Relaxed point defects in RuMg8Tl3F27N6H24 (R-3)

Each is one defect in a periodic cell, named by the atoms that it adds and removes. Nearby atoms may have rearranged, and its site needn't be the most stable one. Unless it was free, the lattice is the bulk crystal's, which may come from another functional.

One interstitial N atom (F27H24Mg8N7RuTl3, charge -1), loosely relaxed in r2SCAN:
70
Lattice="-4.9947 2.8837 7.0334 -4.9947 -2.8837 -7.0334 0 -5.7674 7.0334" pbc="T T T"
Tl -5.081 -2.821 -3.458
H -2.674 -2.575 -1.433
H -5.857 -5.129 -1.324
F -4.254 -4.211 -1.242
F -6.659 -2.885 -1.2
F -4.187 -1.459 -1.21
H -6.886 -0.4 -0.383
Mg -5.046 -2.786 0.044
H -3.732 -6.049 0.214
Ru -9.855 -0.186 0.32
H -2.62 0.031 0.296
F -7.233 -1.073 0.816
H -3.255 -4.617 0.995
H -7.613 -3.52 1.044
N -3.373 -5.64 1.088
F -3.302 -3.072 1.143
F -1.105 -1.726 1.073
F -6.082 -6.886 1.171
F -5.963 -4.162 1.191
N -8.52 -3.058 1.171
H -3.986 -0.458 1.192
N -3.136 0.143 1.177
F -5.103 -1.422 1.484
H -4.031 -5.831 1.847
H -8.398 -2.363 1.903
H -2.552 -0.166 1.95
Mg -6.497 -0.064 2.303
Mg -6.757 -5.611 2.395
Mg -1.739 -2.976 2.399
F -4.997 -5.742 3.474
F -7.532 -4.192 3.48
F -0.056 -2.794 3.465
F -7.514 -1.366 3.455
F -2.527 -1.446 3.496
F -7.475 1.439 3.518
F -7.508 -7.155 3.589
F -2.496 -4.341 3.62
Tl -4.986 -2.891 3.558
F -4.994 0.047 3.629
Mg -8.353 -2.719 4.579
Mg -3.35 -5.811 4.694
Mg -3.308 -0.059 4.711
H -6.879 -6.252 4.958
H -1.75 -3.541 5.135
H -6.091 0.202 5.055
N -6.764 -5.616 5.749
H -5.846 -5.168 5.72
H -7.511 -4.913 5.714
F -9.083 -4.031 5.724
F -6.666 -2.751 5.845
N -6.735 -0.048 5.81
F -1.713 -5.83 5.89
F -4.22 -4.381 5.889
N -1.646 -2.876 5.903
F -4.107 -1.536 5.893
H -6.756 -1.073 5.901
F -4.235 1.239 5.868
H -2.517 -2.34 5.99
H -6.434 0.369 6.701
H -1.445 -3.383 6.792
Mg -5.044 -2.929 7.058
H -3.75 0.319 7.337
N -8.791 -5.184 8.237
F -5.888 -4.314 8.213
H -3.361 -4.633 8.33
H -7.476 -3.207 8.341
F -3.465 -2.884 8.299
F -5.862 -1.546 8.292
H -4.268 -0.837 8.435
Tl -5.011 -2.874 10.749

One interstitial N atom (F27H24Mg8N7RuTl3, charge -3), loosely relaxed in r2SCAN:
70
Lattice="-4.9947 2.8837 7.0334 -4.9947 -2.8837 -7.0334 0 -5.7674 7.0334" pbc="T T T"
Tl -5.006 -2.964 -3.601
F -3.77 -1.871 -1.645
H -2.468 -2.602 -1.37
H -6.754 -0.941 -1.421
F -6.624 -2.849 -1.31
F -4.165 -4.389 -1.186
Mg -4.934 -2.914 -0.072
F -5.151 -1.016 -0.026
H -6.186 -4.96 0.291
H -8.309 -2.477 0.379
H -3.731 -6.455 0.532
H -2.483 -0.109 0.52
H -2.815 -5.126 0.671
H -4.122 -0.459 0.715
N -5.883 -4.407 1.125
F -3.26 -2.866 1.143
N -3.4 -5.76 1.191
H -7.242 -3.548 1.233
N -8.179 -2.997 1.248
F -0.794 -1.691 1.168
F -8.199 -0.099 1.172
N -3.252 -0.051 1.186
F -5.901 -7.347 1.256
H -4.946 -4.82 1.3
H -2.813 -6.229 1.865
F -6.034 -1.719 1.918
H -8.107 -2.33 2.018
H -3.007 -0.575 2.026
Mg -6.693 -5.88 2.363
Mg -1.702 -3.048 2.359
Mg -6.604 -0.016 2.401
F -2.528 -1.513 3.45
F -2.463 -4.463 3.515
Tl -4.965 -3.128 3.498
F -2.566 1.374 3.532
F -7.589 -4.348 3.586
F -4.966 -0.007 3.639
F -5.113 -5.942 3.66
F -7.678 -1.383 3.667
Mg -3.361 -5.876 4.623
Mg -8.393 -2.877 4.739
Mg -3.285 -0.148 4.702
H -7.294 -5.237 4.985
H -5.9 0.031 5.092
H -1.115 -2.607 5.162
H -2.672 -2.751 5.61
N -6.839 -5.702 5.771
F -9.183 -4.348 5.822
F -6.639 -2.912 5.844
F -1.732 -5.935 5.85
H -5.886 -5.354 5.898
F -4.21 -4.498 5.901
H -1.635 -3.98 5.854
N -1.724 -2.975 5.879
F -4.169 -1.534 5.896
N -6.536 -0.146 5.874
F -4.056 1.262 5.893
H -6.632 -1.161 5.967
H -7.352 -5.562 6.644
H -6.156 0.256 6.733
Mg -4.983 -3.015 7.055
Ru -4.986 2.767 7.064
F -5.743 -1.537 8.241
F -5.772 -4.402 8.251
F -3.438 -3.035 8.334
H -3.4 -4.832 8.438
H -3.991 -0.724 8.415
F -7.357 -4.313 10.452
F -5.012 -0.083 10.521
Tl -5.029 -2.94 10.604

One interstitial N atom (F27H24Mg8N7RuTl3, charge +2, atomic moments summing to 1 μB), loosely relaxed in r2SCAN:
70
Lattice="-4.9947 2.8837 7.0334 -4.9947 -2.8837 -7.0334 0 -5.7674 7.0334" pbc="T T T"
F -4.986 -5.706 -3.541
F -7.454 -1.439 -3.487
Tl -4.951 -2.905 -3.374
H -5.942 -5.169 -1.333
H -2.557 -2.473 -1.332
F -4.145 -1.556 -1.275
H -6.477 -0.947 -1.342
F -4.266 -4.358 -1.222
F -6.617 -2.784 -1.191
Mg -4.971 -2.909 0.048
H -3.756 -5.908 0.304
H -2.945 -0.163 0.265
H -8.381 -2.393 0.379
F -6.216 -7.185 1.018
H -3.124 -4.61 1.104
H -7.442 -3.588 1.056
F -0.953 -1.336 1.076
H -4.331 -0.494 1.119
F -7.727 -0.438 1.128
N -3.305 -5.624 1.172
F -5.89 -4.356 1.167
N -8.264 -2.985 1.201
F -3.254 -2.932 1.155
N -3.426 0.003 1.15
F -5.615 -1.472 1.284
N -9.023 0.455 1.27
H -2.888 -0.381 1.932
H -3.936 -5.788 1.967
H -8.088 -2.397 2.02
Mg -6.755 -5.728 2.394
Mg -1.674 -2.928 2.409
Mg -6.434 0.016 2.516
F -4.991 -5.861 3.391
F -2.432 -1.4 3.446
F -2.493 -4.339 3.54
Tl -4.976 -2.91 3.531
F -7.461 -1.43 3.521
F -7.489 1.393 3.498
F -7.544 -4.335 3.598
F -4.904 0.075 3.671
Mg -3.376 -5.816 4.597
Mg -8.325 -2.814 4.629
Mg -3.214 -0.026 4.65
H -7.069 -5.292 5.008
H -1.938 -3.46 5.006
H -5.997 0.147 5.108
F -1.806 -5.837 5.793
N -6.535 -5.695 5.785
H -5.597 -5.263 5.794
F -4.206 -4.356 5.828
N -1.815 -2.821 5.799
H -2.633 -2.197 5.848
F -9.431 -4.3 5.905
F -6.738 -2.845 5.887
F -4.113 -1.386 5.87
H -6.793 -1.093 5.888
N -6.66 -0.073 5.857
F -4.19 1.621 6.07
H -6.968 -5.475 6.678
H -1.791 -3.351 6.67
H -6.276 0.22 6.752
Mg -5.02 -2.863 7.014
Ru -0.174 -5.672 7.081
F -5.759 -1.363 8.224
H -3.547 -4.753 8.303
F -5.878 -4.257 8.256
H -7.423 -3.263 8.333
F -3.415 -2.918 8.253
H -4.117 -0.667 8.364
Tl -5.021 -2.866 10.479

One interstitial N atom (F27H24Mg8N7RuTl3, charge -2, atomic moments summing to 0.8 μB), loosely relaxed in r2SCAN:
70
Lattice="-4.9947 2.8837 7.0334 -4.9947 -2.8837 -7.0334 0 -5.7674 7.0334" pbc="T T T"
Tl -5.024 -2.805 -3.563
H -2.787 -2.607 -1.443
H -5.848 -5.114 -1.335
F -4.26 -4.209 -1.272
F -6.686 -3.026 -1.333
F -4.288 -1.381 -1.128
H -6.856 -0.503 -0.479
Mg -5.204 -2.652 0.089
H -3.717 -6.163 0.209
F -6.801 -1.502 0.6
Ru -9.635 -0.315 0.573
H -3.366 -4.683 0.989
F -1.145 -1.761 1.016
N -3.414 -5.714 1.087
H -7.632 -3.528 1.15
F -3.369 -3.129 1.123
N -2.979 0.237 1.121
F -5.938 -6.798 1.231
F -6.003 -4.114 1.219
N -8.548 -3.07 1.194
H -3.779 -0.416 1.261
N -8.314 0.382 1.27
F -4.872 -1.295 1.685
H -4.091 -5.962 1.808
H -8.475 -2.29 1.847
H -2.293 0.039 1.84
Mg -6.444 -0.141 2.178
Mg -6.775 -5.584 2.408
Mg -1.804 -2.971 2.372
F -0.099 -2.794 3.448
F -2.588 -1.457 3.446
F -7.477 -1.403 3.395
F -5.075 -5.688 3.528
F -7.57 -4.184 3.49
F -7.56 -7.127 3.566
F -2.577 -7.121 3.586
F -2.559 -4.303 3.618
Tl -5 -2.905 3.608
F -5.078 0.124 3.699
Mg -8.379 -2.697 4.57
Mg -3.445 -5.775 4.722
Mg -3.338 -0.07 4.672
H -6.962 -6.177 4.894
H -6.21 0.225 5.006
H -1.731 -3.561 5.173
N -6.856 -5.609 5.737
H -5.973 -5.096 5.709
F -9.096 -4.018 5.707
F -1.809 -5.783 5.818
H -7.659 -4.967 5.809
N -6.825 -0.015 5.79
F -4.276 -4.344 5.9
N -1.609 -2.886 5.929
F -6.686 -2.736 5.866
F -4.134 -1.543 5.888
H -6.799 -1.033 5.933
F -4.219 1.189 5.941
H -2.481 -2.361 6.045
H -6.522 0.461 6.652
H -1.352 -3.382 6.81
Mg -5.054 -2.902 7.069
H -2.528 -5.66 7.232
H -3.759 0.202 7.3
H -3.277 -4.557 8.248
F -5.776 -4.318 8.225
F -3.43 -2.845 8.265
F -5.893 -1.558 8.306
H -7.503 -3.217 8.386
H -4.3 -0.821 8.51
Tl -5.106 -2.882 10.849

One interstitial Mg atom (F27H24Mg9N6RuTl3, charge +2), loosely relaxed in r2SCAN:
70
Lattice="-4.9947 2.8837 7.0334 -4.9947 -2.8837 -7.0334 0 -5.7674 7.0334" pbc="T T T"
Tl -5.457 -2.886 -4.031
F -2.559 -1.563 -3.429
Mg -3.38 -2.897 -2.366
H -5.952 -5.11 -1.487
F -4.13 -4.25 -1.272
H -6.551 -1.048 -1.31
F -6.595 -2.864 -1.246
F -4.105 -1.578 -1.249
H -2.004 -2.283 -0.675
Ru -0.033 -0.032 -0.015
Mg -5.09 -2.91 0.084
H -8.455 -2.338 0.335
H -2.768 -0.122 0.317
H -3.796 -6.229 0.353
H -4.334 -0.374 0.872
H -3.284 -4.762 1.015
F -5.976 -7.126 1.084
H -7.457 -3.428 1.145
F -3.351 -2.99 1.107
F -0.926 -1.582 1.133
F -5.796 -1.411 1.143
F -8.237 0.014 1.142
N -3.41 -0.004 1.111
N -3.368 -5.775 1.168
F -5.937 -4.307 1.162
N -8.333 -2.891 1.194
H -3.079 -0.531 1.926
H -3.957 -5.923 1.996
H -8.304 -2.259 1.993
Mg -6.575 0.016 2.238
Mg -6.744 -5.723 2.322
Mg -1.694 -2.996 2.332
F -5.01 -5.819 3.446
F -2.535 -1.44 3.405
F -2.518 -4.345 3.542
Tl -5.001 -2.904 3.526
F -0.01 -2.865 3.513
F -2.514 1.391 3.46
F -7.508 -4.361 3.552
F -7.557 -1.352 3.57
F -5.062 -0.003 3.586
Mg -3.421 -5.682 4.666
Mg -8.356 -2.994 4.662
Mg -3.297 -0.046 4.677
H -7.118 -5.418 4.995
H -1.862 -3.521 5.035
H -5.948 0.118 5.048
N -6.691 -5.805 5.842
N -1.703 -2.872 5.812
F -6.709 -2.762 5.849
F -1.824 -5.874 5.859
F -4.285 -4.383 5.863
F -9.169 -4.239 5.898
F -4.086 -1.502 5.864
F -4.063 1.329 5.9
H -5.794 -5.325 5.99
H -2.568 -2.34 5.981
H -6.689 -1.102 6.013
N -6.362 -0.108 5.975
H -7.31 -5.654 6.648
H -5.58 -0.079 6.633
H -1.432 -3.389 6.658
Mg -5.006 -2.913 7.04
F -5.887 -4.264 8.227
F -3.404 -2.945 8.244
F -5.764 -1.469 8.233
H -7.431 -3.301 8.337
H -4.129 -0.653 8.343
H -3.475 -4.768 8.36
Tl -5 -2.898 10.61

One interstitial Ru atom (F27H24Mg8N6Ru2Tl3, charge +2), loosely relaxed in r2SCAN:
70
Lattice="-4.9947 2.8837 7.0334 -4.9947 -2.8837 -7.0334 0 -5.7674 7.0334" pbc="T T T"
F -5.003 -5.666 -3.506
F -7.478 -1.416 -3.425
Tl -5.113 -3.099 -3.121
H -2.573 -2.526 -1.408
H -6.487 -0.963 -1.423
H -5.917 -5.27 -1.256
F -4.145 -1.565 -1.291
F -4.275 -4.348 -1.207
F -6.571 -2.877 -1.222
Mg -4.967 -2.879 0.105
H -3.683 -5.833 0.24
H -8.439 -2.381 0.345
H -2.834 -0.153 0.285
H -2.979 -4.524 0.964
F -0.888 -1.611 0.986
N -3.228 -5.521 1.099
H -7.446 -3.512 1.067
H -4.251 -0.48 1.105
F -6.302 -6.976 1.237
F -5.896 -4.276 1.201
N -8.295 -2.942 1.185
F -3.264 -2.905 1.151
F -5.608 -1.427 1.243
F -7.835 -0.318 1.189
N -3.345 0.011 1.155
Ru -4.544 -7.935 1.521
H -3.879 -5.523 1.898
H -2.821 -0.37 1.948
H -8.157 -2.322 1.989
Mg -1.648 -2.916 2.365
Mg -6.452 -0.033 2.446
Mg -6.829 -5.635 2.462
F -2.695 -7.27 3.273
F -4.966 -5.872 3.296
F -2.495 -4.342 3.527
F -7.471 -1.443 3.542
F -2.403 -1.388 3.474
F -7.537 -4.295 3.618
Tl -4.972 -2.886 3.554
F -4.938 0.031 3.61
Mg -3.398 -5.823 4.577
Mg -8.314 -2.852 4.651
Mg -3.289 -0.017 4.668
H -1.9 -3.545 5.049
H -7.142 -5.271 5.138
H -5.995 0.13 5.06
F -1.766 -5.871 5.78
N -6.569 -5.74 5.844
F -4.213 -4.405 5.82
F -9.222 -4.304 5.795
F -4.098 -1.465 5.846
N -6.662 -0.084 5.807
H -5.641 -5.288 5.879
N -1.795 -2.912 5.85
F -6.709 -2.839 5.883
H -2.607 -2.276 5.874
H -6.755 -1.107 5.858
F -4.083 1.367 5.865
H -1.781 -3.437 6.728
H -6.307 0.268 6.703
H -7 -5.665 6.769
Ru -5.03 2.83 6.923
Mg -5.014 -2.882 7.013
F -5.867 -4.259 8.244
F -5.769 -1.418 8.236
H -3.476 -4.748 8.315
H -7.374 -3.194 8.315
F -3.471 -2.869 8.285
H -4.122 -0.658 8.351
Tl -5.028 -2.881 10.454

One interstitial Ru atom (F27H24Mg8N6Ru2Tl3, charge +1, atomic moments summing to 0.9 μB), loosely relaxed in r2SCAN:
70
Lattice="-4.9947 2.8837 7.0334 -4.9947 -2.8837 -7.0334 0 -5.7674 7.0334" pbc="T T T"
F -5.012 -5.724 -3.495
F -7.486 -1.427 -3.457
Tl -5.122 -3.121 -3.199
H -6.511 -0.966 -1.454
H -2.585 -2.528 -1.42
H -5.892 -5.263 -1.282
F -4.175 -1.552 -1.278
F -4.254 -4.341 -1.171
F -6.608 -2.877 -1.187
Mg -4.986 -2.868 0.076
H -3.67 -5.861 0.251
H -8.49 -2.375 0.328
H -2.8 -0.133 0.254
H -2.965 -4.507 0.913
F -0.939 -1.694 1.047
N -3.208 -5.496 1.089
H -7.477 -3.479 1.064
H -4.203 -0.467 1.1
N -3.296 0.026 1.136
F -6.249 -6.887 1.206
F -5.921 -4.229 1.217
N -8.336 -2.923 1.178
F -3.291 -2.901 1.155
F -7.782 -0.317 1.172
F -5.567 -1.408 1.25
Ru -4.473 -7.869 1.489
H -3.855 -5.474 1.889
H -2.758 -0.358 1.916
H -8.208 -2.291 1.973
Mg -1.667 -2.937 2.378
Mg -6.45 -0.027 2.447
Mg -6.82 -5.629 2.461
F -2.671 -7.269 3.299
F -4.98 -5.81 3.332
F -2.514 -4.345 3.521
Tl -4.987 -2.881 3.548
F -7.461 -1.46 3.549
F -2.442 -1.426 3.481
F -7.544 -4.291 3.616
F -4.937 0.007 3.603
Mg -3.431 -5.831 4.578
Mg -8.326 -2.852 4.684
Mg -3.274 -0.05 4.662
H -1.87 -3.564 5.061
H -5.991 0.152 5.088
H -7.184 -5.268 5.154
F -1.846 -5.906 5.698
N -6.602 -5.75 5.841
F -4.236 -4.403 5.836
F -9.167 -4.217 5.847
N -6.674 -0.08 5.815
F -4.085 1.272 5.805
H -5.68 -5.289 5.887
N -1.758 -2.921 5.851
F -6.678 -2.823 5.886
H -2.582 -2.304 5.893
F -4.09 -1.506 5.854
H -6.751 -1.106 5.853
H -1.692 -3.436 6.739
H -6.346 0.266 6.729
H -7.039 -5.713 6.772
Ru -5.092 2.731 6.902
Mg -5.006 -2.896 7.032
H -3.423 -4.733 8.305
F -5.841 -4.259 8.266
H -7.362 -3.166 8.334
F -3.471 -2.861 8.307
F -5.776 -1.453 8.255
H -4.154 -0.649 8.355
Tl -5.012 -2.879 10.519

One interstitial H atom (F27H25Mg8N6RuTl3, charge +1), loosely relaxed in r2SCAN:
70
Lattice="-4.9947 2.8837 7.0334 -4.9947 -2.8837 -7.0334 0 -5.7674 7.0334" pbc="T T T"
Ru -4.982 -2.869 -6.956
H -4.979 -2.863 -5.383
F -4.99 -5.727 -3.503
F -7.457 -1.439 -3.503
F -2.508 -1.448 -3.504
Tl -4.985 -2.879 -3.332
H -6.473 -0.956 -1.372
H -5.885 -5.142 -1.343
H -2.578 -2.514 -1.33
F -4.236 -4.308 -1.215
F -6.599 -2.805 -1.219
F -4.115 -1.507 -1.214
Mg -4.985 -2.873 0.058
H -3.757 -6.111 0.361
H -8.406 -2.3 0.374
H -2.784 -0.178 0.368
F -5.951 -7.048 1.012
F -0.882 -1.613 1.018
F -8.118 0.052 1.01
H -3.227 -4.706 1.11
H -7.453 -3.483 1.087
H -4.277 -0.432 1.09
N -3.319 -5.727 1.201
F -5.896 -4.273 1.189
F -3.316 -2.961 1.192
N -8.286 -2.889 1.202
F -5.742 -1.382 1.189
N -3.35 0 1.202
H -3.904 -5.921 2.021
H -8.145 -2.301 2.031
H -2.902 -0.418 2.026
Mg -6.698 -5.724 2.373
Mg -1.657 -2.928 2.373
Mg -6.598 0.04 2.372
F -4.976 -5.806 3.464
Tl -4.985 -2.87 3.537
F -7.53 -1.414 3.464
F -2.452 -1.396 3.464
F -7.506 -4.324 3.588
F -2.466 -4.329 3.587
F -4.985 0.038 3.589
Mg -3.339 -5.779 4.679
Mg -8.325 -2.846 4.681
Mg -3.292 0.011 4.682
H -7.038 -5.281 5.018
H -1.873 -3.438 5.011
H -6.065 0.113 5.011
N -6.575 -5.718 5.822
N -1.728 -2.831 5.825
N -6.654 -0.063 5.831
H -5.652 -5.281 5.94
F -4.179 -4.362 5.875
F -6.678 -2.82 5.875
H -2.557 -2.232 5.933
F -4.095 -1.425 5.877
H -6.751 -1.08 5.948
F -1.687 -5.8 5.987
F -9.171 -4.261 5.982
F -4.095 1.452 5.987
H -7.136 -5.581 6.67
H -1.599 -3.399 6.669
H -6.222 0.34 6.67
Mg -4.984 -2.868 7.036
F -5.841 -4.246 8.259
H -7.389 -3.276 8.348
F -3.365 -2.923 8.262
F -5.749 -1.439 8.259
H -4.13 -0.587 8.35
H -3.442 -4.752 8.358
Tl -4.986 -2.871 10.545

One interstitial H atom (F27H25Mg8N6RuTl3, charge -1), loosely relaxed in r2SCAN:
70
Lattice="-4.9947 2.8837 7.0334 -4.9947 -2.8837 -7.0334 0 -5.7674 7.0334" pbc="T T T"
Tl -4.94 -2.901 -3.841
H -6.399 -0.9 -1.594
H -5.926 -5.146 -1.416
H -2.609 -2.453 -1.378
F -4.248 -4.315 -1.187
F -4.202 -1.511 -1.238
F -6.639 -2.843 -1.116
H -7.063 -0.146 -0.252
Mg -4.973 -2.898 0.016
H -3.729 -6.279 0.315
H -2.669 -0.014 0.29
H -8.638 -2.239 0.43
H -3.211 -4.818 1.012
H -7.573 -3.427 0.957
F -6.099 -6.953 1.12
F -3.28 -3.115 1.144
F -7.44 -0.564 1.072
H -4.099 -0.48 1.073
N -3.24 0.096 1.139
H -9.021 0.349 1.083
N -3.335 -5.831 1.154
F -5.953 -4.227 1.215
N -8.405 -2.881 1.202
F -1.023 -1.554 1.163
F -5.275 -1.492 1.389
H -3.981 -5.965 1.935
H -8.17 -2.306 2.013
H -2.721 -0.234 1.954
Mg -6.786 -5.66 2.398
Mg -1.723 -2.932 2.39
Mg -6.404 -0.002 2.476
F -5.045 -5.768 3.43
F -7.535 1.385 3.449
F -0.039 -2.852 3.525
F -2.532 -1.419 3.511
F -7.504 -7.172 3.56
F -7.553 -4.277 3.607
F -2.555 -4.334 3.555
Tl -4.985 -2.887 3.571
F -7.431 -1.446 3.578
F -4.93 0.051 3.713
Mg -3.479 -5.829 4.617
Mg -8.36 -2.791 4.711
Mg -3.247 0.034 4.773
H -1.905 -3.528 5.097
H -7.258 -5.269 5.19
H -6.015 0.193 5.164
F -1.936 -5.856 5.697
N -6.625 -5.752 5.827
N -1.737 -2.853 5.848
H -5.762 -5.202 5.914
F -4.27 -4.34 5.888
F -9.211 -4.141 5.877
F -6.697 -2.78 5.938
F -4.109 -1.454 5.925
N -6.697 0.022 5.906
H -2.579 -2.274 5.958
H -6.791 -0.991 6.038
F -4.134 1.404 5.959
H -1.536 -3.35 6.73
H -6.373 0.469 6.776
Ru -0.172 -5.653 7.11
Mg -5.03 -2.853 7.088
H -3.461 -4.678 8.292
F -5.772 -4.234 8.334
F -3.429 -2.846 8.285
F -5.801 -1.441 8.289
H -7.428 -3.39 8.399
H -4.201 -0.617 8.429
Tl -5.044 -2.85 10.761

One interstitial Tl atom (F27H24Mg8N6RuTl4, charge +3), loosely relaxed in r2SCAN:
70
Lattice="-4.9947 2.8837 7.0334 -4.9947 -2.8837 -7.0334 0 -5.7674 7.0334" pbc="T T T"
Tl -4.516 -2.113 -4.618
F -7.388 -1.507 -3.505
F -5.041 -5.757 -3.419
Tl -5.42 -3.588 -2.754
H -6.37 -0.945 -1.485
H -2.609 -2.5 -1.265
F -4.177 -1.604 -1.281
F -4.254 -4.415 -1.065
F -6.694 -2.924 -1.079
H -5.942 -5.521 -0.922
Mg -4.953 -2.863 0.206
H -3.701 -6.066 0.305
H -8.421 -2.281 0.394
H -2.737 -0.214 0.399
H -2.894 -4.68 0.743
F -8.006 -0.051 0.903
F -6.055 -7.021 0.957
N -3.179 -5.611 1.064
H -7.471 -3.474 1.077
F -0.822 -1.503 1.141
H -4.252 -0.468 1.06
F -5.886 -4.293 1.206
N -8.307 -2.891 1.205
F -3.269 -2.907 1.174
F -5.711 -1.399 1.2
N -3.345 -0.007 1.195
H -3.764 -5.433 1.887
H -8.173 -2.32 2.047
H -2.918 -0.368 2.049
Mg -6.806 -5.682 2.321
Mg -1.677 -2.967 2.305
Mg -6.481 -0.022 2.325
F -4.928 -5.8 3.346
F -7.511 -4.332 3.543
F -7.605 -1.377 3.47
F -2.478 -4.354 3.554
Tl -4.974 -2.875 3.58
F -2.485 -1.448 3.56
F -5.007 0.056 3.581
Mg -3.332 -5.77 4.726
Mg -8.221 -2.916 4.678
Mg -3.427 0.056 4.711
H -7.028 -5.302 4.951
H -1.908 -3.456 4.97
H -6.107 0.24 5.021
N -6.528 -5.726 5.737
F -6.642 -2.791 5.848
F -1.716 -5.822 5.945
H -5.631 -5.237 5.876
F -4.193 -4.382 5.865
F -9.137 -4.233 5.884
N -1.883 -2.968 5.875
H -2.596 -2.221 5.895
F -4.126 -1.426 5.86
H -6.675 -1.023 5.924
N -6.654 0.003 5.853
F -4.089 1.457 5.938
H -7.087 -5.641 6.59
H -2.134 -3.632 6.607
H -6.215 0.401 6.691
Ru -9.972 -5.741 6.991
Mg -4.997 -2.864 7.026
F -5.854 -4.251 8.239
F -3.417 -2.937 8.244
F -5.744 -1.418 8.235
H -3.474 -4.759 8.307
H -7.324 -3.275 8.316
H -4.15 -0.596 8.318
F -7.545 -4.319 10.428
Tl -4.999 -2.857 10.5

One interstitial Tl atom (F27H24Mg8N6RuTl4, charge +1), loosely relaxed in r2SCAN:
70
Lattice="-4.9947 2.8837 7.0334 -4.9947 -2.8837 -7.0334 0 -5.7674 7.0334" pbc="T T T"
Tl -4.85 -2.866 -3.496
H -5.628 -5.203 -1.091
H -2.986 -2.459 -1.14
F -4.231 -1.515 -1.107
H -6.504 -1.018 -1.143
F -4.142 -4.313 -1.028
F -6.684 -2.894 -1.022
H -1.673 -2.232 -0.175
Ru -9.811 0.03 0.091
Mg -4.98 -2.906 0.155
H -2.613 -0.062 0.408
H -3.593 -6.209 0.5
H -4.104 -0.408 1.1
H -3.147 -4.732 1.175
F -5.748 -7.224 1.333
N -3.203 -5.745 1.327
F -5.757 -4.334 1.276
F -3.247 -2.936 1.315
F -0.797 -1.518 1.266
F -5.633 -1.375 1.339
N -3.175 -0.01 1.266
F -8.061 0.061 1.327
Tl -7.903 -2.727 1.757
H -2.713 -0.533 2.016
H -3.804 -5.915 2.142
Mg -6.527 -5.717 2.441
Mg -1.573 -2.912 2.543
Mg -6.437 0.055 2.564
F -7.255 -7.14 3.515
F -2.335 -1.375 3.545
F -4.832 -5.774 3.558
Tl -4.807 -2.943 3.626
F -2.389 -4.31 3.705
F -9.83 -2.859 3.673
F -7.334 1.451 3.673
F -7.335 -4.314 3.758
F -7.299 -1.35 3.774
F -4.829 -0.014 3.804
Mg -3.009 0.161 4.561
Mg -3.24 -5.798 4.772
Mg -8.155 -2.8 4.917
H -6.991 -5.342 5.226
H -1.276 -3.688 5.235
H -6.512 0.482 5.183
H -4.96 -0.521 5.694
F -3.778 1.764 5.663
F -3.767 -2.246 5.755
N -6.523 -5.774 6.024
F -1.613 -5.82 5.984
F -8.92 -4.205 6.048
N -1.36 -3.038 6.011
H -2.31 -2.624 5.972
N -6.995 0.158 6.022
H -5.556 -5.431 6.095
F -4.124 -4.653 6.078
F -6.503 -2.733 6.071
H -6.928 -0.861 6.128
H -3.632 -0.66 6.631
N -4.582 -0.283 6.611
H -4.593 0.731 6.77
H -7.053 -5.576 6.877
H -1.23 -3.55 6.887
Mg -4.831 -3.156 7.135
H -5.13 -0.778 7.367
F -5.693 -4.33 8.421
F -3.239 -2.912 8.36
F -5.776 -1.501 8.427
H -7.261 -3.235 8.532
H -3.255 -4.789 8.558
Tl -4.863 -2.803 10.665

F in place of one N atom (F28H24Mg8N5RuTl3, charge +2), loosely relaxed in r2SCAN:
69
Lattice="-4.9947 2.8837 7.0334 -4.9947 -2.8837 -7.0334 0 -5.7674 7.0334" pbc="T T T"
Ru -5.002 -2.911 -6.94
Tl -5.023 -2.92 -3.599
H -6.565 -1.032 -1.384
H -5.832 -5.204 -1.323
F -6.667 -2.84 -1.277
H -2.589 -2.477 -1.347
F -4.22 -4.324 -1.188
F -4.148 -1.5 -1.213
Mg -5.129 -2.89 -0.101
H -3.782 -6.392 0.047
H -8.521 -2.335 0.297
H -2.743 -0.143 0.35
H -7.484 -3.443 1.032
H -4.255 -0.481 1.025
F -5.951 -4.279 1.143
H -3.254 -4.322 1.064
F -3.294 -3.332 1.122
N -8.34 -2.886 1.148
F -0.899 -1.606 1.143
F -5.73 -1.382 1.15
F -5.917 -7.115 1.184
F -3.308 -5.775 1.186
F -8.195 -0.007 1.194
N -3.343 -0.024 1.176
H -8.208 -2.263 1.948
H -2.896 -0.452 1.995
H -4.16 -5.845 2.341
Mg -6.841 -5.724 2.266
Mg -6.665 -0.039 2.436
Mg -1.518 -2.969 2.472
F -4.739 -5.766 3.154
F -2.497 -1.469 3.412
F -7.466 -7.168 3.498
Tl -4.991 -2.817 3.54
F -7.473 -1.454 3.476
F -4.994 0.058 3.506
F -7.468 -4.352 3.618
F -2.455 -4.329 3.608
F -9.917 -2.925 3.612
Mg -3.297 0.006 4.621
Mg -8.253 -2.766 4.656
Mg -3.259 -5.8 4.755
H -7.105 -5.327 5.06
H -1.872 -3.48 5.065
H -6.042 0.214 5.056
F -4.082 -1.442 5.797
N -6.661 -5.799 5.858
F -4.286 -4.397 5.853
N -1.684 -2.877 5.874
F -6.654 -2.774 5.86
N -6.652 0.011 5.853
F -4.09 1.369 5.909
F -1.747 -5.789 5.963
H -5.736 -5.37 6.008
H -2.491 -2.251 5.994
H -6.719 -1.008 5.964
F -9.017 -4.035 6.247
H -7.241 -5.721 6.702
H -1.547 -3.452 6.713
H -6.255 0.431 6.704
Mg -4.967 -2.772 6.933
F -6.19 -4.07 8.224
F -3.472 -2.972 8.209
H -7.045 -3.542 8.299
F -5.763 -1.454 8.256
H -4.15 -0.618 8.345
H -3.462 -4.785 8.365
F -7.468 -4.31 10.565
Tl -4.97 -2.897 10.738
